Relaxed surfaces of AlCo2P (P4/mmm)

Miller indices refer to the conventional cell with roughly a = 3.9 Å, c = 7.4 Å. A slab's termination, or an adsorbate's site, needn't be the most stable one. Unless it was free, the lattice is the bulk crystal's, which may come from another functional.

A (001) slab (4 Al, 8 Co and 4 P atoms), relaxed in RPBE:
16
Lattice="3.7932 0 0 0 3.7932 0 0 0 27.418" pbc="T T F"
P 0 0 7.037
Co 1.897 0 8.109
Co 0 1.897 8.109
Al 0 0 9.762
Al 1.897 1.897 9.78
Co 1.897 0 11.456
Co 0 1.897 11.456
P 0 0 12.56
P 0 0 14.858
Co 1.897 0 15.962
Co 0 1.897 15.962
Al 1.897 1.897 17.638
Al 0 0 17.656
Co 1.897 0 19.309
Co 0 1.897 19.309
P 0 0 20.381

A (001) slab with CO2H added as an adsorbate (16 Al, 1 C, 32 Co, 1 H, 2 O and 16 P atoms), relaxed in RPBE with the first 32 atoms held:
68
Lattice="7.5864 0 0 0 7.5864 0 0 0 27.418" pbc="T T F"
P 0 0 5.787
P 3.793 0 5.787
P 0 3.793 5.787
P 3.793 3.793 5.787
Co 1.897 0 6.859
Co 5.69 0 6.859
Co 0 1.897 6.859
Co 3.793 1.897 6.859
Co 1.897 3.793 6.859
Co 5.69 3.793 6.859
Co 0 5.69 6.859
Co 3.793 5.69 6.859
Al 0 0 8.512
Al 3.793 0 8.512
Al 1.897 1.897 8.53
Al 5.69 1.897 8.53
Al 0 3.793 8.512
Al 3.793 3.793 8.512
Al 1.897 5.69 8.53
Al 5.69 5.69 8.53
Co 1.897 0 10.206
Co 5.69 0 10.206
Co 0 1.897 10.206
Co 3.793 1.897 10.206
Co 1.897 3.793 10.206
Co 5.69 3.793 10.206
Co 0 5.69 10.206
Co 3.793 5.69 10.206
P 0 0 11.31
P 3.793 0 11.31
P 0 3.793 11.31
P 3.793 3.793 11.31
P 3.79 3.792 13.606
P 7.583 3.792 13.609
P 3.794 7.585 13.61
P 7.58 7.585 13.614
Co 3.788 1.897 14.71
Co 7.584 1.898 14.719
Co 1.895 3.792 14.71
Co 5.685 3.792 14.711
Co 3.788 5.687 14.71
Co 7.584 5.686 14.719
Co 1.896 7.585 14.716
Co 5.685 7.585 14.726
Al 1.893 1.895 16.39
Al 5.687 1.896 16.385
Al 3.789 3.792 16.396
Al 7.584 3.792 16.404
Al 1.893 5.689 16.39
Al 5.687 5.688 16.385
Al 0.003 7.585 16.392
Al 3.784 7.585 16.402
Co 5.679 3.792 18.048
Co 3.789 1.901 18.05
Co 7.582 1.881 18.074
Co 1.899 3.792 18.053
Co 3.789 5.682 18.05
Co 7.582 5.703 18.073
Co 1.878 7.585 18.091
Co 5.701 7.585 18.055
P 3.792 3.792 19.135
P 7.58 3.792 19.105
P 3.803 7.585 19.107
P 7.566 7.585 19.201
H 1.838 7.565 21.073
C 7.511 7.583 21.141
O 6.462 0.006 21.734
O 1.128 7.569 21.752

A (001) slab with CO2H added as an adsorbate (16 Al, 1 C, 32 Co, 1 H, 2 O and 16 P atoms), relaxed in RPBE with the first 32 atoms held:
68
Lattice="7.5864 0 0 0 7.5864 0 0 0 27.418" pbc="T T F"
P 0 0 5.787
P 3.793 0 5.787
P 0 3.793 5.787
P 3.793 3.793 5.787
Co 1.897 0 6.859
Co 5.69 0 6.859
Co 0 1.897 6.859
Co 3.793 1.897 6.859
Co 1.897 3.793 6.859
Co 5.69 3.793 6.859
Co 0 5.69 6.859
Co 3.793 5.69 6.859
Al 0 0 8.512
Al 3.793 0 8.512
Al 1.897 1.897 8.53
Al 5.69 1.897 8.53
Al 0 3.793 8.512
Al 3.793 3.793 8.512
Al 1.897 5.69 8.53
Al 5.69 5.69 8.53
Co 1.897 0 10.206
Co 5.69 0 10.206
Co 0 1.897 10.206
Co 3.793 1.897 10.206
Co 1.897 3.793 10.206
Co 5.69 3.793 10.206
Co 0 5.69 10.206
Co 3.793 5.69 10.206
P 0 0 11.31
P 3.793 0 11.31
P 0 3.793 11.31
P 3.793 3.793 11.31
P 0.001 3.785 13.608
P 3.793 3.784 13.607
P 0.001 7.578 13.611
P 3.794 7.578 13.608
Co 0.002 1.89 14.718
Co 3.794 1.888 14.711
Co 1.898 3.783 14.711
Co 5.69 3.783 14.71
Co 0.001 5.679 14.718
Co 3.794 5.681 14.71
Co 1.899 7.578 14.718
Co 5.689 7.577 14.718
Al 1.898 1.887 16.39
Al 5.69 1.888 16.387
Al 0 3.782 16.404
Al 3.794 3.784 16.397
Al 1.899 5.68 16.387
Al 5.689 5.679 16.387
Al 0.002 7.578 16.386
Al 3.793 7.576 16.404
Co 3.795 1.892 18.05
Co 1.903 3.784 18.049
Co 7.585 1.865 18.075
Co 5.683 3.783 18.051
Co 0.001 5.701 18.066
Co 3.794 5.673 18.052
Co 1.877 7.574 18.076
Co 5.712 7.576 18.067
P 0.001 3.786 19.098
P 3.792 3.781 19.139
P 3.797 7.576 19.1
P 7.585 7.574 19.188
O 7.427 7.412 20.889
O 1.336 1.412 21.66
C 0.513 0.55 21.843
H 0.166 0.202 22.836
